Relaxed structures: amorphous W59Cu31Al10

A learned potential made each cell by melting and quenching, and DFT then relaxed it at 0 K.

A cell of the glass, with its volume free (Al10Cu30W58), relaxed in r2SCAN:
98
Lattice="11.3321 0 0 0 11.3321 0 0 0 11.3321" pbc="T T T"
W 4.179 0.901 0.031
Cu 5.061 5.324 0.03
W 1.885 8.256 0.205
Al 10.516 8.432 0.329
W 6.655 7.836 0.656
W 9.587 3.861 0.768
Cu 7.33 5.127 0.804
W 11.246 1.733 1.002
Al 4.11 9.651 0.976
W 8.682 1.104 1.136
W 2.398 2.481 1.135
W 8.325 9.778 1.119
W 1.54 10.838 1.117
W 11.124 6.05 1.163
Al 4.953 3.081 1.496
Cu 4.239 7.201 1.473
Cu 3.505 4.904 2.111
W 6.298 0.597 2.203
W 0.656 4.069 2.479
Cu 1.903 6.664 2.455
Cu 0.361 8.501 2.496
W 7.378 3.17 2.557
W 10.502 10.824 2.575
W 8.862 7.703 2.677
Cu 2.869 8.923 2.773
W 3.651 0.182 2.927
W 6.57 6.334 3.034
W 5.947 8.927 3.113
W 9.113 5.055 3.167
W 0.958 1.392 3.424
W 9.76 2.387 3.436
W 3.003 2.861 3.686
Cu 3.944 6.919 3.816
W 8.14 10.399 3.774
Cu 5.412 2.36 4.029
Cu 4.867 4.662 4.126
W 11.052 6.275 4.074
W 1.369 10.369 4.231
Al 2.274 5.233 4.411
Cu 7.724 1.557 4.696
W 10.251 8.814 4.748
W 5.706 11.302 4.798
W 1.569 7.876 4.93
Cu 0.452 3.434 4.99
W 7.3 4.141 5.089
W 4.057 9.175 5.103
Cu 10.032 0.064 5.213
W 8.332 7.051 5.417
W 3.341 0.966 5.482
W 5.727 6.738 5.6
Cu 0.785 1.173 6.008
W 9.612 4.874 6.033
Al 6.666 9.168 6.042
W 9.799 2.334 6.298
Cu 2.601 3.566 6.332
Cu 0.769 5.294 6.354
W 5.806 2.154 6.632
Cu 4.872 4.49 6.569
W 3.076 6.598 6.597
Cu 0.29 10.071 6.581
W 7.626 0.148 6.877
Al 2.437 9.337 7.093
W 4.671 10.911 7.248
W 0.118 7.535 7.286
W 9.215 9.335 7.276
Al 7.205 5.203 7.507
Cu 4.668 8.306 7.669
Cu 7.076 7.549 7.811
Cu 1.888 0.213 7.865
W 10.382 0.417 8.08
Cu 0.796 2.595 8.061
W 8.035 2.588 8.062
Al 3.417 2.141 8.172
Cu 10.541 4.505 8.448
Cu 9.23 6.621 8.366
W 1.837 5.003 8.599
W 4.345 5.84 8.772
W 6.471 9.736 8.856
W 2.388 7.582 9.047
W 5.731 1.059 9.138
Al 5.78 3.717 9.113
W 0.609 9.546 9.259
W 8.266 0.149 9.699
W 3.444 10.279 9.668
Cu 8.331 4.482 9.805
Cu 8.79 8.741 9.841
Cu 6.837 6.371 9.874
Cu 0.004 6.655 9.882
W 9.996 2.288 9.956
Al 1.43 1.052 10.1
Cu 3.642 3.463 10.31
W 4.658 7.972 10.359
W 0.713 3.893 10.709
W 10.52 10.92 10.918
W 7.01 2.452 11.098
Cu 8.977 6.573 11.113
W 2.4 5.745 11.273
W 6.24 10.635 11.271

A cell of the glass, with its volume free (Al10Cu32W60), relaxed in r2SCAN:
102
Lattice="11.4754 0 0 0 11.4754 0 0 0 11.4754" pbc="T T T"
W 9.383 0.892 0.28
W 2.567 2.578 0.293
W 3.949 6.13 0.4
Cu 1.413 7.105 0.352
W 4.581 10.469 0.527
Cu 0.275 11.385 0.551
W 9.747 3.359 0.66
W 4.892 1.557 0.888
Cu 8.931 5.68 0.912
Cu 2.026 9.614 1.206
Cu 7.067 0.416 1.549
W 4.958 4.033 1.497
W 8.356 8.103 1.459
Cu 11.031 9.19 1.566
W 1.383 4.73 1.696
Al 10.87 6.66 1.721
Al 2.388 0.358 1.986
W 7.532 3.794 1.994
W 0.447 2.357 2.107
W 6.142 6.451 2.106
W 3.941 8.122 2.145
W 6.21 9.407 2.445
Al 9.064 10.452 2.386
Cu 1.395 7.732 2.652
W 8.944 1.778 2.843
Cu 11.295 0.055 2.884
Cu 5.004 0.208 3.006
W 3.288 2.576 3.089
Cu 3.456 5.552 3.114
W 10.345 4.38 3.181
W 8.342 6.124 3.385
Cu 6.072 2.297 3.503
Cu 10.211 8.086 3.53
Cu 3.311 10.16 3.496
Cu 5.838 4.721 4.03
Al 7.334 11.433 4.091
W 1.447 3.778 4.308
Cu 0.416 6.303 4.301
W 0.891 9.655 4.306
W 5.227 7.361 4.523
W 7.572 8.459 4.488
Cu 10.817 2.113 4.637
W 1.624 1.016 4.733
W 8.349 3.647 4.723
Cu 9.775 11.417 4.652
Al 2.604 7.449 4.76
Cu 5.43 10.131 4.959
Al 4.156 0.934 5.186
Al 3.704 4.764 5.442
Cu 9.915 9.321 5.426
Cu 6.449 1.434 5.739
Cu 7.18 5.946 5.746
W 9.589 6.526 5.657
W 10.909 4.32 5.96
W 3.044 9.902 6.042
Cu 6.173 3.688 6.23
W 8.905 1.579 6.394
W 0.538 8.202 6.412
Cu 7.57 10.564 6.404
Cu 1.531 5.753 6.585
Cu 2.017 3.17 6.725
W 0.135 10.847 6.688
Cu 5.205 5.796 6.944
W 6.007 8.326 6.856
Cu 8.834 8.568 7.218
Cu 5.272 11.359 7.161
W 8.704 4.129 7.316
W 11.345 1.86 7.443
Al 4.367 2.704 7.511
W 3.411 7.676 7.456
W 2.596 0.468 7.591
W 10.433 6.471 8.095
Cu 3.225 4.96 8.17
W 6.886 1.829 8.34
W 7.629 6.582 8.308
W 9.081 11.26 8.421
W 1.807 9.616 8.509
W 0.095 4.205 8.594
Al 6.426 4.355 8.666
Cu 10.673 9.049 8.712
W 4.604 9.843 9.021
Cu 2.343 2.566 9.08
W 1.349 7.02 9.089
W 7.285 9.144 9.122
W 5.068 6.735 9.329
W 11.472 0.044 9.416
W 9.272 2.177 9.385
W 4.575 1.072 9.626
W 8.999 4.775 9.916
W 4.551 3.735 10.292
W 9.219 7.421 10.446
W 6.878 11.399 10.398
W 2.109 4.857 10.474
W 2.466 0.007 10.62
W 3.251 8.388 10.602
W 0.196 2.461 10.673
Al 0.454 9.155 10.775
W 6.985 2.685 11.015
Cu 11.166 5.567 10.969
W 9.173 9.931 10.969
W 6.679 5.571 11.092
W 6.131 8.341 11.353

A cell of the glass, with its volume free (Al10Cu30W58), relaxed in r2SCAN:
98
Lattice="11.3209 0 0 0 11.3209 0 0 0 11.3209" pbc="T T T"
W 3.163 10.361 0.235
W 3.597 1.889 0.446
W 6.328 3.502 0.518
Cu 9.544 7.503 0.572
W 7.92 10.385 0.659
Cu 5.671 0.475 0.794
W 7.835 5.479 0.819
Cu 7.307 7.945 0.784
W 11.219 10.128 0.822
W 10.557 5.034 0.919
W 1.632 3.402 1.071
W 10.785 1.988 1.262
W 5.243 9.252 1.349
W 5.089 6.508 1.434
W 7.927 1.473 1.543
W 2.182 5.956 1.795
W 2.575 8.641 2.1
Cu 4.161 4.083 2.186
W 0.001 7.308 2.325
W 1.366 0.378 2.372
Al 9.135 9.014 2.599
Al 5.446 2.057 2.697
W 8.989 3.488 2.817
W 4.013 11.156 2.784
Cu 3.03 2.186 3.04
Cu 9.092 6.144 3.078
W 6.545 4.621 3.248
Cu 0.176 4.794 3.235
W 6.732 7.436 3.278
W 6.867 10.779 3.259
W 9.72 0.458 3.504
W 0.282 9.66 3.581
Cu 0.342 2.39 3.805
W 4.004 6.018 3.884
W 4.619 8.663 3.957
Cu 2.258 4.068 4.082
Cu 1.831 7.548 4.243
W 7.396 1.904 4.384
Cu 10.654 7.433 4.747
W 2.564 10.1 4.774
Cu 9.434 9.532 4.918
Cu 10.076 4.955 5.084
W 5.169 0.283 5.216
W 5.069 3.386 5.163
W 2.405 1.397 5.349
Cu 8.423 7.061 5.338
W 9.651 2.429 5.501
Cu 1.038 5.735 5.506
W 6.886 9.182 5.54
W 5.804 6.465 5.646
W 7.618 4.437 5.65
W 0.022 0.234 5.757
Al 3.14 7.294 6.206
W 8.308 0.006 6.292
Al 0.582 8.815 6.386
W 0.674 3.198 6.467
W 3.108 4.517 6.475
Cu 4.559 9.163 6.56
Cu 10.338 6.55 6.973
W 4.011 2.035 7.234
W 6.943 2.244 7.182
W 2.644 10.68 7.299
W 9.179 8.836 7.352
W 9.623 4.145 7.615
Al 5.485 4.552 7.642
Al 7.779 6.347 7.632
W 5.696 11.237 7.773
Cu 1.239 1.334 8.044
Al 0.946 5.357 7.992
W 9.774 1.59 8.142
Cu 4.91 7.065 8.094
W 6.732 8.828 8.098
W 10.872 10.591 8.292
Cu 2.31 7.688 8.455
Cu 11.298 7.89 8.732
Cu 3.398 5.531 8.877
Cu 8.152 10.804 8.923
Cu 4.088 9.285 9.065
W 7.55 4.064 9.225
W 3.566 0.529 9.402
W 2.491 3.189 9.363
Cu 5.129 2.815 9.543
Cu 1.612 9.758 9.608
W 11.307 3.203 9.77
W 10.055 5.733 9.758
Cu 7.909 7.065 9.92
Al 7.129 1.387 10.037
Cu 5.759 5.658 10.138
Al 9.532 9.05 10.088
Cu 5.908 10.416 10.229
Cu 5.755 8.022 10.355
W 1.455 5.475 10.521
W 9.77 0.486 10.701
W 1.261 0.975 10.752
W 3.364 7.454 10.95
W 9.019 3.208 11.021
Al 3.869 4.611 11.201
W 0.749 7.837 11.233

A cell of the glass, with its volume free (Al10Cu32W60), relaxed in r2SCAN:
102
Lattice="11.4861 0 0 0 11.4861 0 0 0 11.4861" pbc="T T T"
W 3.273 10.589 0.142
Al 0.337 10.635 0.293
W 1.02 1.87 0.403
Al 3.967 5.963 0.392
Cu 9.067 10.068 0.423
W 6.116 4.5 0.621
W 1.442 4.542 0.732
Cu 7.664 0.533 0.797
W 10.434 5.574 0.982
W 8.543 3.433 1.262
W 4.274 8.526 1.291
Cu 10.144 0.697 1.428
W 3.446 1.525 1.388
W 7.986 6.162 1.536
Cu 7.045 8.728 1.621
W 5.914 2.186 1.83
Cu 5.653 10.914 1.751
Cu 0.501 7.271 2.024
Cu 3.912 4.129 2.089
W 9.557 8.095 2.103
Cu 1.899 9.263 2.218
W 11 3.063 2.296
Cu 1.277 0.343 2.526
W 5.536 6.57 2.488
Al 2.749 6.63 2.629
Cu 11.16 10.002 2.689
W 8.492 10.517 3.018
Cu 1.984 2.837 3.086
Al 3.572 10.846 3.094
W 8.222 1.754 3.28
W 6.572 4.311 3.533
Al 9.321 4.773 3.557
W 0.66 5.096 3.719
Cu 5.704 9.123 3.694
W 7.74 7.318 3.935
W 10.575 0.789 3.974
Al 6.184 0.106 4.123
W 4.5 2.382 4.155
Cu 4.052 5.193 4.176
Cu 10.333 6.933 4.266
Al 0.901 8.234 4.326
Cu 3.501 8.397 4.329
Cu 2.086 1.182 4.931
Cu 1.122 10.515 4.895
W 9.983 9.645 5.011
W 0.118 3.058 5.192
Cu 5.535 6.707 5.218
Cu 2.239 6.463 5.341
Cu 7.372 9.459 5.405
Cu 8.388 0.253 5.453
W 2.611 3.78 5.595
W 9.015 2.832 5.654
W 7.714 5.201 5.749
W 4.173 10.75 5.698
W 6.529 2.142 5.935
Cu 10.303 5.136 5.953
Cu 11.459 7.18 6.35
W 5.243 4.277 6.386
Al 8.807 7.66 6.466
W 10.822 0.683 6.574
W 3.929 1.541 6.82
W 5.216 8.526 6.917
W 2.627 8.802 6.9
W 6.352 11.155 7.105
W 0.038 9.552 7.309
W 3.757 6.282 7.411
W 1.966 11.301 7.377
W 1.314 2.275 7.492
W 0.974 4.968 7.472
W 8.983 10.237 7.505
Cu 6.569 6.362 7.683
W 8.478 1.432 7.94
W 10.322 3.333 8.09
Cu 7.452 3.893 8.081
Cu 9.089 5.77 8.085
W 3.377 3.647 8.352
W 5.624 2.035 8.688
W 1.175 7.439 8.652
Cu 10.012 7.87 8.672
W 7.125 8.694 8.689
W 4.458 10.61 8.836
Cu 0.123 0.822 9.346
W 5.306 5.074 9.465
W 4.081 7.987 9.588
W 1.718 9.825 9.607
W 7.37 11.294 9.623
W 2.835 1.15 9.749
Cu 1.17 3.366 9.783
Cu 10.347 10.067 9.755
W 2.462 5.585 9.87
W 11.134 5.616 9.959
Al 8.358 5.095 10.386
Cu 9.517 0.807 10.591
W 7.245 2.606 10.562
W 8.649 7.77 10.842
W 10.383 3.179 10.868
Al 5.279 0.8 11.038
W 3.854 3.245 11.027
W 5.965 9.673 10.976
W 6.251 7.061 11.108
Cu 11.105 8.231 11.248
W 2.069 7.754 11.402

A cell of the glass, with its volume free (Al10Cu30W58), relaxed in r2SCAN:
98
Lattice="11.3197 0 0 0 11.3197 0 0 0 11.3197" pbc="T T T"
W 6.343 1.106 0.171
W 10.205 6.765 0.189
Cu 3.193 8.185 0.161
Al 8.592 2.607 0.331
Cu 4.146 2.777 0.269
Al 1.597 6.253 0.318
W 1.729 10.398 0.49
Al 4.521 10.46 0.744
W 4.141 5.348 0.843
W 10.24 9.847 0.822
W 11.118 1.336 0.928
Cu 8.207 8.21 0.971
W 6.717 6.161 1.145
Cu 8.793 4.788 1.156
W 1.782 3.71 1.459
W 5.286 8.099 1.681
W 2.814 0.997 1.761
Al 6.222 3.519 1.757
W 7.054 10.313 1.762
Cu 0.624 8.116 1.944
W 9.022 0.538 2.1
Cu 0.118 5.576 2.143
Cu 2.968 9.257 2.473
W 10.284 3.282 2.575
Cu 9.325 6.799 2.619
W 5.496 1.121 2.67
W 2.707 6.407 2.943
W 0.484 10.811 2.888
W 3.711 3.323 3.061
W 5.349 5.751 3.225
W 9.57 9.293 3.406
W 7.857 4.969 3.616
W 7.137 8.091 3.591
Cu 5.345 10.018 3.603
W 1.131 1.956 3.712
Al 7.873 2.233 3.679
Cu 0.019 6.823 4.056
W 3.197 11.168 4.349
W 1.386 4.478 4.405
Al 1.404 8.908 4.4
W 10.07 1.025 4.535
W 7.703 10.861 4.541
W 4.16 8.001 4.607
W 5.87 3.479 4.653
W 9.806 3.715 5.073
Cu 9.098 6.471 5.131
W 3.939 5.15 5.27
W 5.502 0.839 5.375
W 6.418 6.55 5.698
W 3.221 2.439 5.782
W 1.955 6.8 5.801
Cu 10.012 10.241 5.789
Cu 10.67 8.056 5.928
W 1.203 0.057 5.963
Cu 8.158 8.609 5.954
W 5.59 9.585 6.199
Cu 7.773 1.909 6.292
W 0.577 2.675 6.28
Cu 7.727 4.48 6.388
W 11.199 5.423 6.609
W 2.822 9.115 6.756
W 5.265 3.43 7.16
W 3.696 0.343 7.341
W 10.087 1.076 7.288
W 2.425 4.793 7.425
W 4.52 6.844 7.412
Cu 9.568 3.69 7.757
W 9.019 6.696 7.79
Cu 0.592 7.848 7.815
Cu 11.239 10.002 7.814
W 8.5 10.282 7.943
W 6.794 8.162 8.18
W 6.193 0.056 8.288
Cu 1.17 1.087 8.319
Cu 6.713 5.383 8.396
Cu 3.034 2.603 8.568
Al 0.506 3.465 8.765
Al 7.706 2.372 8.856
W 4.519 9.351 8.949
W 2.643 7.158 9.108
Al 2.093 10.281 9.113
W 11.223 5.996 9.311
Cu 5.3 2.325 9.447
Al 4.441 4.839 9.377
W 9.37 8.538 9.693
Cu 10.089 2.168 9.767
Cu 8.848 4.632 9.887
W 11.047 11.095 10.017
Cu 3.884 0.499 10.144
Cu 2.246 4.473 10.191
Cu 7.684 6.707 10.242
Cu 5.206 7.104 10.287
W 0.671 8.424 10.441
W 8.513 0.123 10.467
W 6.752 9.415 10.534
W 1.675 1.879 10.718
Cu 6.469 4.143 10.678
W 11.053 4.065 11.278

A cell of the glass, with its volume free (Al10Cu32W60), relaxed in r2SCAN:
102
Lattice="11.4723 0 0 0 11.4723 0 0 0 11.4723" pbc="T T T"
W 9.03 4.23 0.106
W 5.434 8.731 0.118
W 9.809 8.938 0.051
Al 11.454 11.007 0.326
W 4.05 1.567 0.423
W 1.805 5.867 0.396
Cu 0.878 8.646 0.515
Cu 6.729 1.082 1.036
W 4.715 6.147 1.039
W 10.55 6.549 0.953
W 7.42 6.813 0.974
Cu 9.177 0.17 1.065
Cu 2.398 10.887 1.089
W 3.236 8.378 1.239
W 6.157 3.97 1.343
W 1.312 1.774 1.41
Al 7.551 9.741 1.43
W 0.07 4.129 1.654
W 4.953 10.779 1.758
W 3.224 3.719 1.865
Al 9.207 2.376 2.088
W 8.672 4.939 2.603
Cu 1.234 7.476 2.649
Cu 0.759 9.935 2.646
Cu 11.001 0.584 2.739
Cu 9.655 9.991 2.669
Cu 5.361 2.057 2.784
W 5.765 8.315 3.03
Al 3.231 1.016 3.102
Al 7.058 0.348 3.311
Cu 3.53 6.908 3.342
W 8.43 7.61 3.312
W 3.289 9.692 3.407
W 6.129 5.653 3.483
Al 10.776 6.075 3.539
W 1.821 5.028 3.593
W 1.247 2.577 3.945
Cu 10.865 8.349 3.894
W 7.336 3.107 4.162
Cu 1.379 0.022 4.468
W 10.395 3.645 4.515
W 9.344 1.099 4.553
W 3.984 3.336 4.581
Cu 4.866 0.629 4.787
W 8.071 9.814 4.762
Cu 10.765 10.466 4.898
Cu 1.421 8.661 5.136
Cu 4.113 5.696 5.323
Cu 5.571 9.904 5.318
W 8.655 5.612 5.377
Al 4.013 8.09 5.495
W 6.64 7.477 5.62
Cu 11.444 6.05 5.74
Al 3.021 10.458 5.848
Cu 7.057 0.535 5.852
W 6.265 4.684 5.999
Al 1.602 4.081 6.114
W 9.474 8.247 6.119
W 2.883 1.661 6.228
W 11.38 1.588 6.347
Cu 2.235 6.553 6.302
W 8.461 2.702 6.517
Cu 5.531 2.252 6.641
W 9.423 11.4 7.036
Cu 0.284 10.101 7.072
W 10.682 4.099 7.267
Cu 0.478 7.753 7.386
W 7.42 9.912 7.547
W 4.905 11.193 7.581
W 3.664 3.763 7.744
Al 4.591 6.322 7.777
Cu 10.088 6.385 7.859
W 7.565 6.961 7.919
W 2.771 8.723 7.919
W 2.236 11.384 8.127
W 7.146 1.216 8.431
W 1.122 2.512 8.43
Cu 6.152 4.128 8.423
Cu 8.499 4.52 8.619
W 5.314 8.788 8.574
W 9.862 8.938 8.647
W 1.836 5.503 8.67
W 9.708 2.17 8.77
Cu 11.289 0.191 8.959
W 3.986 1.603 9.182
Cu 0.957 9.692 9.762
W 11.123 4.654 10.038
Cu 5.683 6.769 10.004
W 0.263 7.243 9.966
W 8.958 11.057 9.979
W 9.055 6.574 10.186
W 3.159 7.489 10.159
W 7.555 8.711 10.165
W 3.647 10.338 10.231
W 6.199 11.112 10.282
W 4.17 4.65 10.357
Cu 1.776 0.735 10.507
W 6.013 2.609 10.496
Cu 6.927 4.992 10.53
W 1.967 3.361 10.77
Cu 8.319 1.819 10.96
W 10.949 2.082 11.047
